Relaxed structures from a DFT study of benzaldehyde adsorbed on Ru(0001), with a quarter layer of O in hcp hollows (2×2)

They can include metastable forms and reference structures, such as a clean host or a free molecule. Learned potentials proposed many of the starting structures, and made any amorphous part.

A slab (C7H6O5Ru64), relaxed in r2SCAN+rVV10 with the first 32 atoms held:
82
Lattice="10.788 0 0 -5.394 9.3427 0 0 0 28" pbc="T T F"
Ru 0 1.557 5
Ru 2.697 1.557 5
Ru 5.394 1.557 5
Ru 8.091 1.557 5
Ru -1.349 3.893 5
Ru 1.349 3.893 5
Ru 4.045 3.893 5
Ru 6.743 3.893 5
Ru -2.697 6.229 5
Ru 0 6.229 5
Ru 2.697 6.229 5
Ru 5.394 6.229 5
Ru -4.045 8.564 5
Ru -1.349 8.564 5
Ru 1.349 8.564 5
Ru 4.045 8.564 5
Ru 1.349 0.779 7.126
Ru 4.045 0.779 7.126
Ru 6.743 0.779 7.126
Ru 9.44 0.779 7.126
Ru 0 3.114 7.126
Ru 2.697 3.114 7.126
Ru 5.394 3.114 7.126
Ru 8.091 3.114 7.126
Ru -1.349 5.45 7.126
Ru 1.349 5.45 7.126
Ru 4.045 5.45 7.126
Ru 6.743 5.45 7.126
Ru -2.697 7.786 7.126
Ru 0 7.786 7.126
Ru 2.697 7.786 7.126
Ru 5.394 7.786 7.126
Ru 0.007 1.562 9.221
Ru 5.394 1.558 9.225
Ru -1.33 3.91 9.242
Ru 4.063 3.899 9.246
Ru 6.736 3.882 9.236
Ru -2.682 6.216 9.239
Ru 2.695 6.222 9.218
Ru 5.367 6.235 9.217
Ru -1.35 8.573 9.243
Ru 2.704 1.534 9.256
Ru 8.098 1.547 9.296
Ru 1.317 3.913 9.259
Ru 0.003 6.214 9.255
Ru -4.042 8.584 9.25
Ru 1.371 8.579 9.283
Ru 4.054 8.569 9.308
Ru 6.644 5.404 11.245
Ru 1.422 0.775 11.331
Ru 3.963 0.762 11.332
Ru 2.695 3.118 11.258
Ru 0.038 3.193 11.338
Ru 5.37 3.172 11.322
Ru 8.101 3.206 11.309
Ru 1.287 5.377 11.341
Ru 4.065 5.398 11.314
Ru -2.706 7.826 11.296
Ru -0.009 7.777 11.284
Ru 9.365 0.737 11.383
Ru 6.83 0.753 11.368
Ru 5.459 7.742 11.368
Ru 2.706 7.885 11.371
Ru -1.317 5.424 11.507
O 5.39 1.55 12.487
O -0.006 1.564 12.499
O 2.667 6.23 12.489
O -2.082 4.256 13.093
O -0.054 7.706 13.314
C 6.502 5.303 13.376
C -2.167 6.592 13.46
C -0.726 6.584 13.466
C 5.766 6.561 13.501
C -4.357 7.801 13.542
C -2.902 7.829 13.456
H 5.945 4.439 13.74
C -2.836 5.273 13.795
H 4.724 6.521 13.804
H -2.378 8.708 13.822
H -4.872 8.674 13.929
H -0.22 5.757 13.973
H -2.735 5.05 14.87

A slab (C7H6O5Ru64), relaxed in r2SCAN+rVV10 with the first 32 atoms held:
82
Lattice="10.788 0 0 -5.394 9.3427 0 0 0 28" pbc="T T F"
Ru 0 1.557 5
Ru 2.697 1.557 5
Ru 5.394 1.557 5
Ru 8.091 1.557 5
Ru -1.349 3.893 5
Ru 1.349 3.893 5
Ru 4.045 3.893 5
Ru 6.743 3.893 5
Ru -2.697 6.229 5
Ru 0 6.229 5
Ru 2.697 6.229 5
Ru 5.394 6.229 5
Ru -4.045 8.564 5
Ru -1.349 8.564 5
Ru 1.349 8.564 5
Ru 4.045 8.564 5
Ru 1.349 0.779 7.126
Ru 4.045 0.779 7.126
Ru 6.743 0.779 7.126
Ru 9.44 0.779 7.126
Ru 0 3.114 7.126
Ru 2.697 3.114 7.126
Ru 5.394 3.114 7.126
Ru 8.091 3.114 7.126
Ru -1.349 5.45 7.126
Ru 1.349 5.45 7.126
Ru 4.045 5.45 7.126
Ru 6.743 5.45 7.126
Ru -2.697 7.786 7.126
Ru 0 7.786 7.126
Ru 2.697 7.786 7.126
Ru 5.394 7.786 7.126
Ru 5.395 1.546 9.198
Ru 0.011 1.557 9.209
Ru -2.692 6.226 9.233
Ru 2.697 6.226 9.223
Ru 1.38 8.568 9.25
Ru 2.706 1.544 9.289
Ru 8.1 1.535 9.257
Ru -1.319 3.902 9.272
Ru 1.335 3.898 9.289
Ru 4.068 3.886 9.281
Ru 6.713 3.901 9.274
Ru 0.002 6.195 9.264
Ru 5.401 6.199 9.257
Ru -4.015 8.577 9.274
Ru -1.379 8.576 9.262
Ru 4.025 8.581 9.256
Ru 3.97 0.713 11.349
Ru 6.846 0.715 11.324
Ru 9.362 0.74 11.344
Ru 8.102 3.108 11.266
Ru 1.254 5.42 11.34
Ru 0 7.79 11.253
Ru 5.393 7.816 11.256
Ru 2.699 7.888 11.334
Ru 1.431 0.731 11.365
Ru 2.693 3.128 11.362
Ru 5.416 3.142 11.414
Ru -0.013 3.207 11.359
Ru -1.272 5.401 11.361
Ru 4.132 5.443 11.359
Ru 6.653 5.443 11.392
Ru -2.698 7.875 11.361
O 5.44 1.394 12.473
O -0.015 1.55 12.491
O -2.646 6.25 12.506
O 2.633 6.294 12.476
O 5.32 5.291 13.122
C 5.404 3.943 13.43
H 2.707 4.675 13.576
C 2.917 3.652 13.853
H 6.362 3.701 13.903
C 4.264 3.259 14.056
H 0.851 3.207 14.225
C 1.87 2.858 14.342
C 4.503 2.094 14.799
C 2.129 1.664 14.996
H 5.524 1.793 14.997
C 3.453 1.307 15.248
H 1.314 1.038 15.337
H 3.67 0.401 15.8

A slab (O4Ru64), relaxed in r2SCAN+rVV10 with the first 32 atoms held:
68
Lattice="10.788 0 0 -5.394 9.3427 0 0 0 24" pbc="T T F"
Ru 0 1.557 5
Ru 2.697 1.557 5
Ru 5.394 1.557 5
Ru 8.091 1.557 5
Ru -1.349 3.893 5
Ru 1.349 3.893 5
Ru 4.045 3.893 5
Ru 6.743 3.893 5
Ru -2.697 6.229 5
Ru 0 6.229 5
Ru 2.697 6.229 5
Ru 5.394 6.229 5
Ru -4.045 8.564 5
Ru -1.349 8.564 5
Ru 1.349 8.564 5
Ru 4.045 8.564 5
Ru 1.349 0.779 7.126
Ru 4.045 0.779 7.126
Ru 6.743 0.779 7.126
Ru 9.44 0.779 7.126
Ru 0 3.114 7.126
Ru 2.697 3.114 7.126
Ru 5.394 3.114 7.126
Ru 8.091 3.114 7.126
Ru -1.349 5.45 7.126
Ru 1.349 5.45 7.126
Ru 4.045 5.45 7.126
Ru 6.743 5.45 7.126
Ru -2.697 7.786 7.126
Ru 0 7.786 7.126
Ru 2.697 7.786 7.126
Ru 5.394 7.786 7.126
Ru 0.017 1.564 9.226
Ru 5.398 1.554 9.211
Ru -1.328 3.891 9.217
Ru 2.702 6.224 9.209
Ru -1.361 8.581 9.246
Ru 2.704 1.526 9.276
Ru 8.086 1.546 9.287
Ru 1.318 3.901 9.282
Ru 4.069 3.899 9.274
Ru 6.729 3.887 9.258
Ru -2.681 6.225 9.258
Ru 0.001 6.204 9.264
Ru 5.379 6.216 9.254
Ru -4.03 8.573 9.253
Ru 1.368 8.573 9.276
Ru 4.032 8.561 9.269
Ru 2.677 3.111 11.272
Ru 8.059 3.134 11.338
Ru 1.321 5.433 11.341
Ru 6.683 5.462 11.287
Ru -0.049 7.749 11.274
Ru -2.686 7.8 11.3
Ru 5.437 7.764 11.272
Ru 1.429 0.728 11.36
Ru 3.972 0.735 11.362
Ru 6.832 0.741 11.369
Ru 9.377 0.71 11.362
Ru 0.038 3.16 11.406
Ru 5.405 3.2 11.355
Ru 4.125 5.394 11.36
Ru -1.333 5.526 11.362
Ru 2.689 7.875 11.367
O 0.009 1.455 12.521
O 5.404 1.554 12.487
O 2.719 6.234 12.497
O -1.422 3.955 12.557

A slab (C7H6O5Ru64), relaxed in rev-vdW-DF2 with the first 32 atoms held:
82
Lattice="10.8452 0 0 -5.4226 9.3922 0 0 0 28.1484" pbc="T T F"
Ru 0 1.565 5.027
Ru 2.711 1.565 5.027
Ru 5.423 1.565 5.027
Ru 8.134 1.565 5.027
Ru -1.356 3.914 5.027
Ru 1.356 3.914 5.027
Ru 4.066 3.914 5.027
Ru 6.779 3.914 5.027
Ru -2.711 6.262 5.027
Ru 0 6.262 5.027
Ru 2.711 6.262 5.027
Ru 5.423 6.262 5.027
Ru -4.066 8.609 5.027
Ru -1.356 8.609 5.027
Ru 1.356 8.609 5.027
Ru 4.066 8.609 5.027
Ru 1.356 0.783 7.164
Ru 4.066 0.783 7.164
Ru 6.779 0.783 7.164
Ru 9.49 0.783 7.164
Ru 0 3.131 7.164
Ru 2.711 3.131 7.164
Ru 5.423 3.131 7.164
Ru 8.134 3.131 7.164
Ru -1.356 5.479 7.164
Ru 1.356 5.479 7.164
Ru 4.066 5.479 7.164
Ru 6.779 5.479 7.164
Ru -2.711 7.827 7.164
Ru 0 7.827 7.164
Ru 2.711 7.827 7.164
Ru 5.423 7.827 7.164
Ru 2.718 1.543 9.302
Ru 0.006 1.569 9.27
Ru 5.424 1.565 9.272
Ru 8.142 1.556 9.344
Ru -1.339 3.929 9.292
Ru 1.326 3.932 9.304
Ru 4.084 3.919 9.293
Ru 6.773 3.901 9.286
Ru -2.696 6.248 9.288
Ru 0.002 6.248 9.306
Ru 2.71 6.256 9.266
Ru 5.396 6.268 9.266
Ru -4.065 8.629 9.299
Ru -1.356 8.617 9.292
Ru 1.377 8.624 9.332
Ru 4.076 8.613 9.356
Ru 2.711 3.133 11.318
Ru 6.683 5.434 11.305
Ru -0.009 7.818 11.349
Ru 9.418 0.741 11.441
Ru 1.429 0.781 11.391
Ru 3.987 0.77 11.391
Ru 6.865 0.759 11.428
Ru 0.041 3.205 11.396
Ru 5.397 3.184 11.38
Ru 8.142 3.221 11.374
Ru 1.3 5.405 11.399
Ru 4.086 5.426 11.372
Ru 5.49 7.782 11.432
Ru -2.72 7.863 11.355
Ru 2.721 7.923 11.43
Ru -1.323 5.455 11.569
O -0.007 1.57 12.567
O 5.42 1.557 12.557
O 2.686 6.263 12.556
O -2.098 4.266 13.159
C 6.537 5.33 13.444
O -0.051 7.719 13.378
C -2.176 6.608 13.525
C -0.731 6.589 13.533
C -2.907 7.854 13.521
C 5.804 6.594 13.569
C -4.366 7.835 13.609
H 5.972 4.46 13.805
C -2.856 5.293 13.864
H 4.757 6.558 13.884
H -2.375 8.736 13.891
H -4.875 8.715 14.009
H -0.224 5.765 14.061
H -2.754 5.063 14.947

A slab (C7H6O5Ru64), relaxed in vdW-DF2 with the first 32 atoms held:
82
Lattice="11.1785 0 0 -5.5893 9.6809 0 0 0 29.0136" pbc="T T F"
Ru 0 1.613 5.181
Ru 2.795 1.613 5.181
Ru 5.589 1.613 5.181
Ru 8.384 1.613 5.181
Ru -1.398 4.034 5.181
Ru 1.398 4.034 5.181
Ru 4.191 4.034 5.181
Ru 6.987 4.034 5.181
Ru -2.795 6.455 5.181
Ru 0 6.455 5.181
Ru 2.795 6.455 5.181
Ru 5.589 6.455 5.181
Ru -4.191 8.874 5.181
Ru -1.398 8.874 5.181
Ru 1.398 8.874 5.181
Ru 4.191 8.874 5.181
Ru 1.398 0.807 7.384
Ru 4.191 0.807 7.384
Ru 6.987 0.807 7.384
Ru 9.782 0.807 7.384
Ru 0 3.227 7.384
Ru 2.795 3.227 7.384
Ru 5.589 3.227 7.384
Ru 8.384 3.227 7.384
Ru -1.398 5.647 7.384
Ru 1.398 5.647 7.384
Ru 4.191 5.647 7.384
Ru 6.987 5.647 7.384
Ru -2.795 8.068 7.384
Ru 0 8.068 7.384
Ru 2.795 8.068 7.384
Ru 5.589 8.068 7.384
Ru 0.005 1.617 9.543
Ru 5.591 1.611 9.544
Ru 2.791 6.448 9.539
Ru 2.805 1.583 9.588
Ru 8.391 1.604 9.644
Ru 4.217 4.04 9.577
Ru 6.977 4.026 9.577
Ru -1.378 4.055 9.58
Ru 1.363 4.057 9.591
Ru -2.783 6.439 9.584
Ru 0.006 6.442 9.59
Ru 5.564 6.459 9.55
Ru -4.182 8.894 9.587
Ru -1.4 8.88 9.586
Ru 1.422 8.891 9.627
Ru 4.199 8.879 9.653
Ru 1.493 0.795 11.736
Ru 4.095 0.788 11.744
Ru 2.792 3.227 11.653
Ru 0.046 3.307 11.745
Ru 5.556 3.294 11.731
Ru 8.39 3.327 11.722
Ru 1.328 5.564 11.749
Ru 4.229 5.576 11.715
Ru 6.873 5.599 11.676
Ru 5.656 8.024 11.748
Ru -2.806 8.106 11.717
Ru -0.013 8.059 11.697
Ru 7.089 0.772 11.789
Ru 9.7 0.758 11.798
Ru 2.805 8.178 11.786
Ru -1.345 5.593 11.882
O 0.008 1.609 12.905
O 5.583 1.607 12.896
O 2.782 6.442 12.888
O -2.145 4.463 13.558
O -0.089 7.962 13.821
C 6.815 5.535 13.921
C -2.212 6.837 14.048
C -0.773 6.86 14.049
C -2.977 8.056 14.026
C 6.089 6.783 14.133
H 6.273 4.65 14.248
C -4.425 8.015 14.175
C -2.891 5.488 14.314
H -2.46 8.964 14.312
H 5.035 6.739 14.379
H -0.244 6.015 14.494
H -4.944 8.909 14.494
H -2.781 5.207 15.373
